Relaxed structures: Fm-3m BaO(100) on Fd-3m Ge(100)

5 cells of BaO(100) on 5 of Ge(100), with [03-1] along [01-3]; the film is strained by +2.6% and +2.6% in the plane and −1.4% along its normal. The learned potential PET-MAD placed the film on the substrate, for up to three pairs of terminations. DFT then relaxed up to 6 Å on each side of the interface, with the rest of the substrate held and the rest of the film rigid, and the same atoms of each slab alone.

The interface (35 Ba, 80 Ge, 10 H and 35 O atoms), relaxed in r2SCAN+rVV10:
160
Lattice="4.0008 8.0016 0 -8.0016 4.0008 0 0 0 56" pbc="T T F"
H -2.807 2.016 7.401
H -1.188 2.007 7.406
H -6.807 6.016 7.401
H -5.189 6.008 7.406
H -2.807 6.016 7.401
H -1.188 6.008 7.406
H 1.194 6.016 7.401
H 2.812 6.008 7.406
H -2.807 10.017 7.401
H -1.188 10.009 7.406
Ge -3.996 2.009 8.345
Ge 0.005 2.009 8.345
Ge -3.996 6.01 8.345
Ge 0.005 6.01 8.345
Ge -3.996 10.011 8.345
Ge 0.003 0.008 9.723
Ge -3.997 4.009 9.723
Ge 0.003 4.009 9.723
Ge -3.997 8.01 9.723
Ge 0.003 8.01 9.723
Ge -5.998 4.005 11.132
Ge -1.997 4.005 11.132
Ge 2.004 4.005 11.132
Ge -1.997 8.006 11.132
Ge 2.004 8.006 11.132
Ge -1.999 2.005 12.553
Ge -6 6.005 12.553
Ge -1.999 6.005 12.553
Ge 2.001 6.005 12.553
Ge -2 10.006 12.553
Ge -4.001 2 13.97
Ge 0 2 13.97
Ge -4.001 6.001 13.97
Ge 0 6.001 13.97
Ge -4.001 10.002 13.97
Ge 0 0 15.384
Ge -4.001 4.001 15.384
Ge 0 4.001 15.384
Ge -4.001 8.002 15.384
Ge 0 8.002 15.384
Ge -6.001 4.001 16.799
Ge -2 4.001 16.799
Ge 2 4.001 16.799
Ge -2 8.002 16.799
Ge 2 8.002 16.799
Ge -2 2 18.213
Ge -6.001 6.001 18.213
Ge -2 6.001 18.213
Ge 2 6.001 18.213
Ge -2 10.002 18.213
Ge -4.001 2 19.628
Ge 0 2 19.628
Ge -4.001 6.001 19.628
Ge 0 6.001 19.628
Ge -4.001 10.002 19.628
Ge 0 0 21.042
Ge -4.001 4.001 21.042
Ge 0 4.001 21.042
Ge -4.001 8.002 21.042
Ge 0 8.002 21.042
Ge -6.001 4.001 22.457
Ge -2 4.001 22.457
Ge 2 4.001 22.457
Ge -2 8.002 22.457
Ge 2 8.002 22.457
Ge -2 2 23.871
Ge -6.001 6.001 23.871
Ge -2 6.001 23.871
Ge 2 6.001 23.871
Ge -2 10.002 23.871
Ge -0.003 2 25.332
Ge 0.016 5.94 25.286
Ge -3.996 6.098 25.265
Ge -0.01 9.909 25.263
Ge -4.018 10.072 25.278
Ge -4.007 4.003 26.505
Ge -0.03 7.904 26.738
Ge -4.008 8.114 26.724
Ge 0.03 3.981 26.793
Ge 3.932 8.022 26.795
Ge -5.953 3.864 28.035
Ge -2.08 4.108 28.054
Ge -2.025 8.008 28.165
Ge 2.016 4.149 28.295
Ge 1.952 7.817 28.307
Ge -2.936 2.003 28.91
Ge -5.073 5.957 28.872
Ge -2.674 6.002 29.543
Ge -1.36 10.008 29.532
Ge 2.772 5.991 29.998
O 1.934 5.915 31.608
Ba -1.408 0.886 32.218
Ba -3.854 3.956 32.228
Ba -0.702 6.361 32.236
Ba -6.221 7.032 32.252
Ba -2.874 9.442 32.389
O -1.236 3.444 32.486
O -6.716 4.511 32.505
O -3.611 6.911 32.576
O -0.301 8.944 32.563
O -3.87 3.941 34.946
O 2.533 8.648 34.938
Ba -1.033 3.561 34.997
Ba -6.657 4.324 35.011
Ba 2.161 5.93 35.04
O -0.585 6.28 34.951
Ba -3.45 6.7 35.039
O -6.266 7.241 34.952
Ba -0.161 9.149 35.036
O -3.129 9.587 35.021
Ba -1.453 0.735 37.737
O -1.052 3.536 37.737
Ba -3.853 3.936 37.737
O -6.654 4.336 37.737
O 2.148 5.936 37.737
Ba -0.652 6.336 37.737
O -3.453 6.736 37.737
Ba -6.254 7.136 37.737
O -0.252 9.137 37.737
Ba -3.053 9.537 37.737
O -1.453 0.735 40.457
Ba -1.052 3.536 40.457
O -3.853 3.936 40.457
Ba -6.654 4.336 40.457
Ba 2.148 5.936 40.457
O -0.652 6.336 40.457
Ba -3.453 6.736 40.457
O -6.254 7.136 40.457
Ba -0.252 9.137 40.457
O -3.053 9.537 40.457
Ba -1.453 0.735 43.178
O -1.052 3.536 43.178
Ba -3.853 3.936 43.178
O -6.654 4.336 43.178
O 2.148 5.936 43.178
Ba -0.652 6.336 43.178
O -3.453 6.736 43.178
Ba -6.254 7.136 43.178
O -0.252 9.137 43.178
Ba -3.053 9.537 43.178
Ba -1.049 3.539 45.915
Ba -6.651 4.339 45.915
Ba 2.151 5.939 45.915
Ba -3.45 6.739 45.915
Ba -0.249 9.14 45.915
O -3.87 3.932 45.971
O -0.67 6.332 45.971
O -6.271 7.132 45.971
O 2.531 8.733 45.971
O -3.07 9.533 45.971
O -1.06 3.516 48.471
O -6.661 4.316 48.471
O 2.141 5.916 48.471
O -3.46 6.717 48.471
O -0.26 9.117 48.471
Ba -1.455 0.731 48.588
Ba -3.856 3.932 48.588
Ba -0.655 6.332 48.588
Ba -6.256 7.133 48.588
Ba -3.056 9.533 48.588

The strained slab of Fm-3m BaO(100) alone (35 Ba and 35 O atoms), relaxed in r2SCAN+rVV10:
70
Lattice="4.0008 8.0016 0 -8.0016 4.0008 0 0 0 30.24" pbc="T T F"
Ba -1.457 0.759 7.005
Ba -3.857 3.961 7.006
Ba -0.656 6.36 7.006
Ba -6.255 7.162 7.006
Ba -3.055 9.562 7.007
O -1.202 3.449 7.124
O -6.803 4.249 7.124
O 1.998 5.85 7.123
O -3.603 6.649 7.123
O -0.402 9.05 7.123
O -1.478 0.74 9.607
O -3.877 3.941 9.609
O -0.677 6.341 9.607
O -6.278 7.14 9.607
O -3.079 9.541 9.607
Ba -1.064 3.555 9.673
Ba -6.665 4.358 9.673
Ba 2.138 5.957 9.674
Ba -3.462 6.756 9.675
Ba -0.262 9.157 9.674
Ba -1.476 0.745 12.404
O -1.076 3.545 12.404
Ba -3.876 3.945 12.404
O -6.677 4.346 12.404
O 2.125 5.946 12.404
Ba -0.675 6.346 12.404
O -3.476 6.746 12.404
Ba -6.277 7.146 12.404
O -0.275 9.146 12.404
Ba -3.076 9.546 12.404
O -1.476 0.745 15.125
Ba -1.076 3.545 15.125
O -3.876 3.945 15.125
Ba -6.677 4.346 15.125
Ba 2.125 5.946 15.125
O -0.675 6.346 15.125
Ba -3.476 6.746 15.125
O -6.277 7.146 15.125
Ba -0.275 9.146 15.125
O -3.076 9.546 15.125
Ba -1.476 0.745 17.845
O -1.076 3.545 17.845
Ba -3.876 3.945 17.845
O -6.677 4.346 17.845
O 2.125 5.946 17.845
Ba -0.675 6.346 17.845
O -3.476 6.746 17.845
Ba -6.277 7.146 17.845
O -0.275 9.146 17.845
Ba -3.076 9.546 17.845
Ba -1.072 3.548 20.582
O -3.893 3.941 20.639
Ba -6.674 4.349 20.582
Ba 2.128 5.949 20.582
O -0.693 6.342 20.639
Ba -3.473 6.749 20.582
O -6.294 7.142 20.639
O 2.508 8.742 20.639
Ba -0.272 9.149 20.582
O -3.093 9.542 20.639
O -1.083 3.526 23.139
O -6.684 4.326 23.139
O 2.118 5.926 23.139
O -3.483 6.726 23.139
O -0.283 9.127 23.139
Ba -1.478 0.741 23.255
Ba -3.879 3.941 23.255
Ba -0.678 6.342 23.255
Ba -6.279 7.142 23.255
Ba -3.079 9.542 23.255
